Relaxed structures from a DFT study of these cases:
- the reaction Al* + en(g) → Al(en)* (en = ethylenediamine) at a top Al atom (originally bonded to 3 O and 3 F) on fluorinated α-Al2O3(0001), with 15.3 F per nm²
- the reaction Al(en)* + 3 F* → Al vacancy + AlF3(en)(g) (en = ethylenediamine) at a top Al atom (originally bonded to 3 O and 3 F) on fluorinated α-Al2O3(0001), with 15.3 F per nm²
- the reaction Al* + 3 F* → Al vacancy + AlF3(g) at a top Al atom (originally bonded to 3 O and 3 F) on fluorinated α-Al2O3(0001), with 15.3 F per nm²
- the reaction Al* + 3 F* + en(g) → Al vacancy + AlF3(en)(g) (en = ethylenediamine) at a top Al atom (originally bonded to 3 O and 3 F) on fluorinated α-Al2O3(0001), with 15.3 F per nm²
- a top Al atom (originally bonded to 3 O and 3 F) carrying 1 en (en = ethylenediamine) on fluorinated α-Al2O3(0001), with 15.3 F per nm²

They can include metastable forms and reference structures, such as a clean host or a free molecule. Learned potentials proposed many of the starting structures, and made any amorphous part.

A slab (Al42C2F42H8N2O42), relaxed in r2SCAN+rVV10 with the first 28 atoms held:
138
Lattice="12.5758 0 0 -6.2879 10.891 0 0 0 25" pbc="T T F"
F 10.91 0.639 6
F 1.387 1.123 6.001
F 3.873 1.349 6.001
F 6.419 2.195 6.001
F 9.472 2.679 6
F -0.618 2.905 6
F 1.928 3.751 6
F 4.981 4.235 6
F 7.466 4.461 6
F -2.563 5.307 6
F 0.489 5.791 6
F 2.975 6.017 6
F 5.521 6.863 6
F -4.002 7.347 6
F -1.516 7.573 6
F 1.03 8.419 6.001
F 4.082 8.903 6
F 6.568 9.129 6
F -3.462 9.975 6
F -0.409 10.459 6
F 2.077 10.684 6
Al 5.391 1.038 6.824
Al 0.899 2.593 6.824
Al 8.984 4.149 6.824
Al 4.492 5.705 6.824
Al 0.001 7.261 6.824
Al -4.491 8.817 6.824
Al 3.594 10.373 6.824
Al 6.288 3.63 7.147
Al 1.799 5.184 7.147
Al -2.695 6.742 7.147
Al 0.898 9.856 7.147
Al 2.671 0.513 7.164
Al 10.799 2.057 7.162
Al 5.397 8.322 7.161
O 9.573 0.93 8.038
O 2.31 2.138 8.033
O 6.984 7.825 8.038
O 4.279 0.079 8.075
O 6.77 0.554 8.07
O -0.204 1.64 8.08
O 5.122 2.482 8.072
O 7.869 3.192 8.073
O 10.369 3.667 8.075
O 0.629 4.051 8.065
O 3.387 4.75 8.069
O 5.88 5.216 8.07
O 8.713 5.585 8.07
O -1.11 6.3 8.073
O 1.387 6.781 8.071
O 4.219 7.145 8.072
O -3.094 8.323 8.069
O -0.279 8.703 8.074
O 2.466 9.41 8.064
O 4.971 9.894 8.082
O -4.767 10.245 8.081
Al 8.082 1.554 8.862
Al 3.596 3.111 8.867
Al -0.891 4.662 8.87
Al 7.19 6.22 8.857
Al 2.699 7.786 8.862
Al -1.806 9.336 8.872
Al 0.004 0.002 9.121
Al 5.384 1.04 9.422
Al 0.913 2.581 9.398
Al 8.987 4.141 9.422
Al 4.491 5.701 9.418
Al -0.002 7.263 9.426
Al -4.507 8.819 9.405
Al 3.602 10.388 9.398
O 8.351 0.108 10.245
O 11.117 0.502 10.194
O 1.173 1.013 10.176
O 3.873 1.675 10.248
O -0.603 3.233 10.242
O 2.212 3.609 10.24
O 2.972 6.334 10.247
O 5.8 6.697 10.246
O 8.306 7.174 10.247
O 3.786 8.741 10.232
O 6.58 9.37 10.199
O 6.696 2.037 10.254
O 9.202 2.514 10.253
O 4.712 4.078 10.254
O 7.468 4.771 10.255
O -2.29 5.143 10.259
O 0.211 5.636 10.258
O -1.519 7.894 10.263
O 1.298 8.261 10.263
O -3.194 9.809 10.255
O -0.689 10.304 10.257
Al 5.409 8.353 11.041
Al 2.605 0.531 11.091
Al 10.845 2.009 11.069
Al 6.289 3.626 11.161
Al 1.798 5.183 11.152
Al -2.694 6.741 11.155
Al 0.894 9.856 11.154
Al 8.104 1.557 11.447
Al 7.183 6.225 11.446
Al 3.589 3.104 11.459
Al -0.903 4.65 11.463
Al 2.706 7.774 11.453
Al -1.815 9.36 11.465
F 7.102 0.404 12.34
F 9.625 1.227 12.334
F 2.554 1.963 12.324
F 5.102 2.81 12.329
F 7.606 3.005 12.33
F -1.884 3.45 12.316
F 0.61 4.363 12.331
F 3.102 4.565 12.327
F 6.178 5.074 12.331
F 8.68 5.939 12.341
F -1.406 6.105 12.336
F 1.694 6.623 12.33
F 4.232 7.483 12.296
F 6.694 7.703 12.336
F -2.82 8.188 12.342
F -0.299 9.059 12.335
F 2.217 9.232 12.339
F 5.132 9.708 12.35
F -2.345 10.806 12.318
F -0.399 1.491 12.385
F -4.786 10.616 12.425
Al 6.203 10.827 13.057
H 7.086 8.696 13.926
H 10.266 0.236 14.029
N 11.149 0.434 14.506
N 6.799 9.511 14.474
H 11.116 1.432 14.696
H 4.951 8.598 14.739
H -4.966 9.799 15.015
C 5.643 9.193 15.338
C 5.009 10.518 15.736
H 5.928 8.612 16.215
H 4.056 10.363 16.242
H 11.959 0.17 16.414

A slab (Al42C2F42H8N2O42), relaxed in r2SCAN+rVV10 with the first 28 atoms held:
138
Lattice="12.5758 0 0 -6.2879 10.891 0 0 0 25" pbc="T T F"
F 10.91 0.639 6
F 1.387 1.123 6.001
F 3.873 1.349 6.001
F 6.419 2.195 6.001
F 9.472 2.679 6
F -0.618 2.905 6
F 1.928 3.751 6
F 4.981 4.235 6
F 7.466 4.461 6
F -2.563 5.307 6
F 0.489 5.791 6
F 2.975 6.017 6
F 5.521 6.863 6
F -4.002 7.347 6
F -1.516 7.573 6
F 1.03 8.419 6.001
F 4.082 8.903 6
F 6.568 9.129 6
F -3.462 9.975 6
F -0.409 10.459 6
F 2.077 10.684 6
Al 5.391 1.038 6.824
Al 0.899 2.593 6.824
Al 8.984 4.149 6.824
Al 4.492 5.705 6.824
Al 0.001 7.261 6.824
Al -4.491 8.817 6.824
Al 3.594 10.373 6.824
Al 6.29 3.635 7.148
Al 1.8 5.187 7.147
Al -2.699 6.74 7.148
Al 0.899 9.853 7.145
Al 2.669 0.512 7.161
Al 10.799 2.055 7.164
Al 5.398 8.321 7.165
O 9.567 0.928 8.029
O 2.314 2.137 8.042
O 6.983 7.825 8.041
O 4.281 0.081 8.073
O 6.77 0.553 8.074
O -0.198 1.641 8.082
O 5.127 2.486 8.068
O 7.87 3.19 8.074
O 10.37 3.662 8.077
O 0.63 4.051 8.064
O 3.385 4.757 8.068
O 5.88 5.219 8.074
O 8.71 5.582 8.072
O -1.111 6.301 8.073
O 1.385 6.784 8.073
O 4.217 7.148 8.075
O -3.096 8.32 8.061
O -0.28 8.708 8.077
O 2.463 9.408 8.069
O 4.967 9.888 8.079
O -4.77 10.247 8.077
Al 8.089 1.555 8.856
Al 3.604 3.131 8.861
Al -0.891 4.662 8.864
Al 7.188 6.222 8.88
Al 2.701 7.784 8.867
Al -1.816 9.332 8.865
Al 6.282 10.879 9.128
Al 5.404 1.045 9.407
Al 0.916 2.576 9.398
Al 8.982 4.142 9.428
Al 4.505 5.724 9.435
Al -0.008 7.262 9.427
Al -4.527 8.808 9.4
Al 3.594 10.373 9.396
O 8.339 0.102 10.249
O 11.102 0.502 10.154
O 1.166 1 10.197
O 3.901 1.69 10.226
O -0.595 3.23 10.244
O 2.214 3.607 10.239
O 8.302 7.173 10.241
O 6.589 9.386 10.211
O -3.202 9.81 10.219
O 6.701 2.042 10.254
O 9.21 2.507 10.263
O 4.708 4.085 10.258
O 7.464 4.774 10.258
O -2.288 5.138 10.253
O 0.211 5.634 10.257
O 2.971 6.336 10.253
O 5.794 6.719 10.265
O -1.525 7.894 10.261
O 1.289 8.264 10.269
O 3.789 8.754 10.261
O -0.717 10.321 10.278
Al 2.666 0.569 10.97
Al 10.877 1.99 11.046
Al 0.865 9.856 11.147
Al 6.29 3.638 11.165
Al 1.794 5.182 11.156
Al -2.711 6.729 11.156
Al 5.434 8.443 11.162
Al 8.102 1.554 11.436
Al 3.582 3.106 11.467
Al -0.906 4.652 11.457
Al 7.156 6.259 11.472
Al 2.715 7.769 11.451
Al -1.858 9.342 11.468
F 2.527 1.912 12.264
F 5.097 2.796 12.324
F 7.612 2.989 12.342
F -1.908 3.455 12.308
F 0.599 4.36 12.333
F 3.086 4.552 12.338
F 6.173 5.065 12.337
F 8.671 5.918 12.325
F -1.411 6.098 12.334
F 1.692 6.622 12.329
F 4.212 7.537 12.343
F 6.687 7.73 12.34
F -2.841 8.158 12.322
F -2.567 10.736 12.322
F 7.105 0.405 12.351
F 9.624 1.177 12.35
F -0.516 1.415 12.379
F -0.342 9.093 12.35
F 2.171 9.218 12.353
F 5.151 9.815 12.414
Al 11.477 0.257 13.575
H 3.027 9.829 13.858
H 10.47 2.572 14.162
N 3.638 10.301 14.526
F -6.126 10.719 14.584
H 8.437 0.865 14.667
N 10.96 1.871 14.716
H -0.75 2.303 15.025
H 4.037 9.577 15.12
C 9.161 0.39 15.331
C 10.148 1.415 15.863
H 2.322 10.802 16.142
H 9.63 2.237 16.359
H 10.826 0.948 16.581

A molecule (AlC2F3H8N2), relaxed in r2SCAN+rVV10:
16
AlC2F3H8N2
Al -1.708 -0.012 -0.078
F -2.607 -1.133 -0.974
F -1.815 1.419 -0.962
F -2.257 -0.229 1.495
N -0.032 1.02 0.91
C 1.211 0.763 0.181
C 1.233 -0.723 -0.139
N -0.067 -1.056 -0.752
H 0.021 0.729 1.88
H -0.292 1.998 0.886
H 1.171 1.34 -0.746
H 2.115 1.054 0.722
H 2.079 -0.983 -0.778
H 1.318 -1.299 0.785
H -0.298 -2.041 -0.682
H -0.072 -0.847 -1.748
